Relaxed structures from a DFT study of the reaction SiH2Cl2(g) → SiHCl2* + H* (dissociative adsorption) at the two atoms of one dimer (bare Ge and bare Ge) on clean Si0.5Ge0.5(001)-2×1, strained to the lattice of Si (−2.0%)

They can include metastable forms and reference structures, such as a clean host or a free molecule. Learned potentials proposed many of the starting structures, and made any amorphous part.

A slab (Cl2Ge57H34Si56), relaxed in r2SCAN+rVV10 with the first 64 atoms held:
149
Lattice="15.3748 0 0 0 15.3748 0 0 0 27.5" pbc="T T F"
H 1.922 0.803 6.033
H 5.766 0.766 6
H 9.609 0.803 6.033
H 13.453 0.766 6
H 1.922 3.04 6.033
H 9.609 3.04 6.033
H 5.766 3.078 6
H 13.453 3.078 6
H 1.922 4.647 6.033
H 5.766 4.647 6.033
H 9.609 4.61 6
H 13.453 4.61 6
H 1.922 6.884 6.033
H 5.766 6.884 6.033
H 9.609 6.921 6
H 13.453 6.921 6
H 1.922 8.453 6
H 5.766 8.453 6
H 9.609 8.453 6
H 13.453 8.491 6.033
H 13.453 10.728 6.033
H 1.922 10.765 6
H 5.766 10.765 6
H 9.609 10.765 6
H 1.922 12.335 6.033
H 5.766 12.335 6.033
H 9.609 12.297 6
H 13.453 12.335 6.033
H 1.922 14.571 6.033
H 5.766 14.571 6.033
H 9.609 14.609 6
H 13.453 14.571 6.033
Si 1.922 1.922 7.018
Ge 5.766 1.922 7.018
Si 9.609 1.922 7.018
Ge 13.453 1.922 7.018
Si 1.922 5.766 7.018
Si 5.766 5.766 7.018
Ge 9.609 5.766 7.018
Ge 13.453 5.766 7.018
Ge 1.922 9.609 7.018
Ge 5.766 9.609 7.018
Ge 9.609 9.609 7.018
Si 13.453 9.609 7.018
Si 1.922 13.453 7.018
Si 5.766 13.453 7.018
Ge 9.609 13.453 7.018
Si 13.453 13.453 7.018
Si 0 1.922 8.424
Ge 3.844 1.922 8.424
Si 7.687 1.922 8.424
Ge 11.531 1.922 8.424
Ge 0 5.766 8.424
Si 3.844 5.766 8.424
Ge 7.687 5.766 8.424
Ge 11.531 5.766 8.424
Ge 0 9.609 8.424
Si 3.844 9.609 8.424
Si 7.687 9.609 8.424
Si 11.531 9.609 8.424
Ge 0 13.453 8.424
Ge 3.844 13.453 8.424
Si 7.687 13.453 8.424
Si 11.531 13.453 8.424
Si 7.664 0 9.789
Si 15.316 0.028 9.814
Ge 7.682 3.821 9.839
Si 11.608 3.846 9.829
Ge 15.338 3.814 9.842
Si 3.898 3.867 9.787
Ge 3.829 7.689 9.817
Ge 11.538 7.72 9.843
Si 15.344 7.685 9.824
Ge 3.881 11.503 9.835
Si 7.698 11.528 9.771
Si 11.556 11.531 9.78
Si 15.368 11.533 9.813
Ge 3.829 -0.001 9.87
Ge 7.656 7.713 9.851
Ge 11.546 15.342 9.86
Si 1.846 0.03 11.147
Ge 1.984 3.813 11.145
Si 1.87 7.719 11.14
Si 1.907 11.512 11.117
Si 9.619 11.533 11.088
Ge 9.678 3.823 11.175
Si 9.599 7.739 11.178
Si 9.556 15.357 11.15
Si 13.464 -0.001 11.3
Ge 5.751 3.842 11.315
Si 13.451 3.815 11.304
Ge 5.727 7.698 11.347
Ge 13.47 7.703 11.319
Ge 5.838 11.522 11.295
Ge 13.47 11.542 11.268
Ge 5.782 15.366 11.312
Si 1.92 1.896 12.527
Si 9.591 1.874 12.513
Ge 1.923 5.791 12.531
Si 1.904 9.63 12.467
Si 9.597 9.656 12.481
Ge 1.903 13.448 12.49
Si 9.584 13.423 12.459
Ge 9.63 5.82 12.557
Si 13.435 1.91 12.687
Si 13.492 9.632 12.731
Si 13.492 13.473 12.706
Ge 5.716 1.916 12.807
Ge 13.494 5.728 12.775
Ge 5.76 5.76 12.819
Ge 5.761 9.627 12.825
Ge 5.787 13.437 12.808
Ge 0.034 1.853 14.044
Ge 11.459 2.03 14.047
Si 0.097 9.535 14.001
Si 3.674 9.704 14.031
Ge 11.467 9.716 14.006
Ge 11.465 13.295 13.985
Ge 7.789 1.78 14.098
Si 3.688 1.996 14.083
Si 0.102 5.897 14.112
Si 7.821 9.551 14.064
Si 3.74 13.278 14.075
Si 0.045 13.558 14.066
Si 7.831 13.55 14.07
Ge 3.762 5.637 14.217
Ge 11.505 5.58 14.189
Ge 7.786 5.931 14.165
Si 0.958 3.875 14.846
Si 2.798 7.697 14.815
Si 8.722 11.549 14.801
Si 0.946 11.553 14.777
Ge 10.594 7.671 14.94
Ge 2.852 15.311 14.883
Ge 10.541 15.334 14.863
Ge 8.686 3.844 15.021
Si 0.57 7.753 15.513
Si 8.259 15.31 15.612
Si 11.028 3.756 15.693
Ge 3.218 11.487 15.659
Ge 10.998 11.518 15.686
Ge 0.47 15.358 15.69
Ge 3.215 3.743 15.75
Ge 8.225 7.814 15.752
Cl 7.418 3.922 17.553
H 9.668 5.716 17.7
Si 8.642 5.216 18.628
H 7.762 6.249 19.191
Cl 9.527 4.169 20.127

A slab (Cl2Ge57H34Si56), relaxed in r2SCAN+rVV10 with the first 64 atoms held:
149
Lattice="15.3748 0 0 0 15.3748 0 0 0 27.5" pbc="T T F"
H 1.922 0.803 6.033
H 5.766 0.766 6
H 9.609 0.803 6.033
H 13.453 0.766 6
H 1.922 3.04 6.033
H 9.609 3.04 6.033
H 5.766 3.078 6
H 13.453 3.078 6
H 1.922 4.647 6.033
H 5.766 4.647 6.033
H 9.609 4.61 6
H 13.453 4.61 6
H 1.922 6.884 6.033
H 5.766 6.884 6.033
H 9.609 6.921 6
H 13.453 6.921 6
H 1.922 8.453 6
H 5.766 8.453 6
H 9.609 8.453 6
H 13.453 8.491 6.033
H 13.453 10.728 6.033
H 1.922 10.765 6
H 5.766 10.765 6
H 9.609 10.765 6
H 1.922 12.335 6.033
H 5.766 12.335 6.033
H 9.609 12.297 6
H 13.453 12.335 6.033
H 1.922 14.571 6.033
H 5.766 14.571 6.033
H 9.609 14.609 6
H 13.453 14.571 6.033
Si 1.922 1.922 7.018
Ge 5.766 1.922 7.018
Si 9.609 1.922 7.018
Ge 13.453 1.922 7.018
Si 1.922 5.766 7.018
Si 5.766 5.766 7.018
Ge 9.609 5.766 7.018
Ge 13.453 5.766 7.018
Ge 1.922 9.609 7.018
Ge 5.766 9.609 7.018
Ge 9.609 9.609 7.018
Si 13.453 9.609 7.018
Si 1.922 13.453 7.018
Si 5.766 13.453 7.018
Ge 9.609 13.453 7.018
Si 13.453 13.453 7.018
Si 0 1.922 8.424
Ge 3.844 1.922 8.424
Si 7.687 1.922 8.424
Ge 11.531 1.922 8.424
Ge 0 5.766 8.424
Si 3.844 5.766 8.424
Ge 7.687 5.766 8.424
Ge 11.531 5.766 8.424
Ge 0 9.609 8.424
Si 3.844 9.609 8.424
Si 7.687 9.609 8.424
Si 11.531 9.609 8.424
Ge 0 13.453 8.424
Ge 3.844 13.453 8.424
Si 7.687 13.453 8.424
Si 11.531 13.453 8.424
Si 7.663 -0.001 9.788
Si 15.317 0.028 9.814
Ge 7.682 3.819 9.839
Si 11.606 3.848 9.832
Ge 15.338 3.814 9.842
Si 3.9 3.868 9.787
Ge 3.827 7.688 9.819
Ge 7.653 7.712 9.849
Ge 11.533 7.718 9.845
Si 15.345 7.684 9.824
Ge 3.881 11.504 9.834
Si 7.697 11.53 9.768
Si 11.558 11.531 9.78
Si 15.371 11.534 9.812
Ge 11.546 15.342 9.861
Ge 3.829 15.373 9.87
Si 1.846 0.026 11.147
Ge 1.984 3.812 11.141
Si 1.868 7.714 11.143
Si 1.909 11.51 11.117
Si 9.618 11.531 11.083
Si 9.555 15.352 11.149
Ge 9.675 3.819 11.181
Si 9.591 7.729 11.18
Si 13.465 0.002 11.301
Ge 5.754 3.843 11.317
Si 13.451 3.821 11.306
Ge 5.726 7.697 11.347
Ge 13.471 7.707 11.317
Ge 5.84 11.523 11.292
Ge 13.473 11.547 11.267
Ge 5.782 15.367 11.311
Si 1.924 1.894 12.522
Si 9.596 1.867 12.515
Ge 1.925 5.784 12.535
Si 1.907 9.628 12.467
Si 9.597 9.653 12.469
Ge 1.904 13.445 12.494
Si 9.585 13.418 12.459
Ge 9.634 5.809 12.571
Si 13.442 1.915 12.688
Si 13.499 9.637 12.727
Si 13.495 13.477 12.708
Ge 5.718 1.916 12.808
Ge 13.501 5.736 12.778
Ge 5.772 5.761 12.823
Ge 5.769 9.628 12.822
Ge 5.786 13.437 12.806
Ge 0.043 1.864 14.039
Si 0.102 9.544 14.001
Si 3.683 9.704 14.025
Ge 11.466 9.741 13.98
Ge 11.467 13.308 13.984
Ge 7.787 1.787 14.107
Si 3.688 1.991 14.08
Ge 11.467 2.038 14.051
Si 0.102 5.905 14.121
Si 7.83 9.553 14.057
Si 3.742 13.271 14.078
Si 0.046 13.567 14.073
Si 7.829 13.556 14.068
Ge 3.77 5.624 14.214
Ge 11.507 5.616 14.185
Ge 7.778 5.952 14.204
Si 2.818 7.691 14.798
Si 0.946 11.561 14.783
Si 8.72 11.555 14.787
Si 0.957 3.887 14.851
Ge 2.854 15.305 14.882
Ge 10.544 15.345 14.868
Ge 8.722 3.857 14.961
Ge 10.62 7.711 14.98
Si 0.598 7.761 15.503
Si 8.26 15.312 15.612
Si 11.02 3.783 15.669
Ge 3.222 11.479 15.661
Ge 10.994 11.521 15.672
Ge 0.473 15.37 15.69
Ge 3.217 3.737 15.753
Ge 8.229 7.842 15.783
H 11.512 8.323 16.841
Cl 13.221 6.36 18.004
Cl 13.771 9.68 17.975
Si 12.377 8.206 18.062
H 11.574 8.35 19.286

A slab (Cl2Ge57H34Si56), relaxed in r2SCAN+rVV10 with the first 64 atoms held:
149
Lattice="15.3748 0 0 0 15.3748 0 0 0 27.5" pbc="T T F"
H 1.922 0.803 6.033
H 5.766 0.766 6
H 9.609 0.803 6.033
H 13.453 0.766 6
H 1.922 3.04 6.033
H 9.609 3.04 6.033
H 5.766 3.078 6
H 13.453 3.078 6
H 1.922 4.647 6.033
H 5.766 4.647 6.033
H 9.609 4.61 6
H 13.453 4.61 6
H 1.922 6.884 6.033
H 5.766 6.884 6.033
H 9.609 6.921 6
H 13.453 6.921 6
H 1.922 8.453 6
H 5.766 8.453 6
H 9.609 8.453 6
H 13.453 8.491 6.033
H 13.453 10.728 6.033
H 1.922 10.765 6
H 5.766 10.765 6
H 9.609 10.765 6
H 1.922 12.335 6.033
H 5.766 12.335 6.033
H 9.609 12.297 6
H 13.453 12.335 6.033
H 1.922 14.571 6.033
H 5.766 14.571 6.033
H 9.609 14.609 6
H 13.453 14.571 6.033
Si 1.922 1.922 7.018
Ge 5.766 1.922 7.018
Si 9.609 1.922 7.018
Ge 13.453 1.922 7.018
Si 1.922 5.766 7.018
Si 5.766 5.766 7.018
Ge 9.609 5.766 7.018
Ge 13.453 5.766 7.018
Ge 1.922 9.609 7.018
Ge 5.766 9.609 7.018
Ge 9.609 9.609 7.018
Si 13.453 9.609 7.018
Si 1.922 13.453 7.018
Si 5.766 13.453 7.018
Ge 9.609 13.453 7.018
Si 13.453 13.453 7.018
Si 0 1.922 8.424
Ge 3.844 1.922 8.424
Si 7.687 1.922 8.424
Ge 11.531 1.922 8.424
Ge 0 5.766 8.424
Si 3.844 5.766 8.424
Ge 7.687 5.766 8.424
Ge 11.531 5.766 8.424
Ge 0 9.609 8.424
Si 3.844 9.609 8.424
Si 7.687 9.609 8.424
Si 11.531 9.609 8.424
Ge 0 13.453 8.424
Ge 3.844 13.453 8.424
Si 7.687 13.453 8.424
Si 11.531 13.453 8.424
Si 7.665 0 9.789
Si 15.317 0.029 9.813
Ge 7.675 3.817 9.835
Si 11.605 3.846 9.831
Ge 15.337 3.814 9.842
Si 3.898 3.868 9.789
Ge 3.829 7.689 9.818
Ge 7.654 7.714 9.848
Ge 11.533 7.718 9.845
Si 15.345 7.686 9.823
Ge 3.883 11.503 9.835
Si 7.7 11.528 9.771
Si 11.558 11.531 9.78
Si 15.371 11.534 9.812
Ge 3.831 -0.001 9.87
Ge 11.546 15.342 9.861
Si 1.847 0.03 11.146
Ge 1.983 3.815 11.146
Si 1.869 7.719 11.141
Si 1.91 11.513 11.118
Si 9.621 11.523 11.088
Ge 9.667 3.808 11.17
Si 9.591 7.727 11.179
Si 9.556 15.349 11.151
Si 13.466 0.003 11.3
Ge 5.752 3.846 11.319
Si 13.451 3.821 11.304
Ge 5.728 7.7 11.347
Ge 13.471 7.709 11.317
Ge 5.842 11.522 11.296
Ge 13.474 11.547 11.267
Ge 5.785 15.368 11.313
Si 1.924 1.896 12.526
Si 9.598 1.866 12.518
Ge 1.922 5.792 12.533
Ge 9.626 5.794 12.547
Si 1.91 9.63 12.468
Si 9.61 9.646 12.48
Ge 1.906 13.449 12.491
Si 9.587 13.414 12.457
Si 13.441 1.916 12.687
Si 13.499 9.638 12.73
Si 13.496 13.478 12.706
Ge 5.721 1.918 12.81
Ge 13.501 5.736 12.772
Ge 5.771 5.765 12.824
Ge 5.772 9.627 12.829
Ge 5.791 13.438 12.807
Ge 0.04 1.857 14.043
Si 0.103 9.54 14.002
Si 3.682 9.704 14.032
Ge 11.474 9.749 14
Ge 11.468 13.313 13.981
Ge 7.79 1.787 14.111
Si 3.691 1.998 14.083
Ge 11.47 2.045 14.056
Ge 11.487 5.619 14.141
Si 0.101 5.904 14.118
Si 7.839 9.556 14.063
Si 3.744 13.279 14.075
Si 0.048 13.564 14.067
Si 7.835 13.552 14.068
Ge 3.765 5.641 14.214
Ge 7.785 5.946 14.195
Si 0.957 3.881 14.846
Si 2.803 7.7 14.817
Si 0.95 11.558 14.777
Si 8.736 11.556 14.797
Ge 2.856 15.312 14.884
Ge 10.548 15.35 14.867
Ge 8.73 3.855 14.965
Ge 10.647 7.71 14.999
Si 0.573 7.76 15.517
Si 8.264 15.308 15.611
Ge 3.215 3.747 15.747
Si 11.033 3.804 15.663
Ge 3.222 11.488 15.657
Ge 11.01 11.537 15.686
Ge 0.474 15.363 15.691
Ge 8.236 7.835 15.771
Cl 12.053 7.816 17.425
H 9.872 6.05 18.086
Si 10.507 7.231 18.69
H 9.623 8.392 18.865
Cl 11.342 6.728 20.475
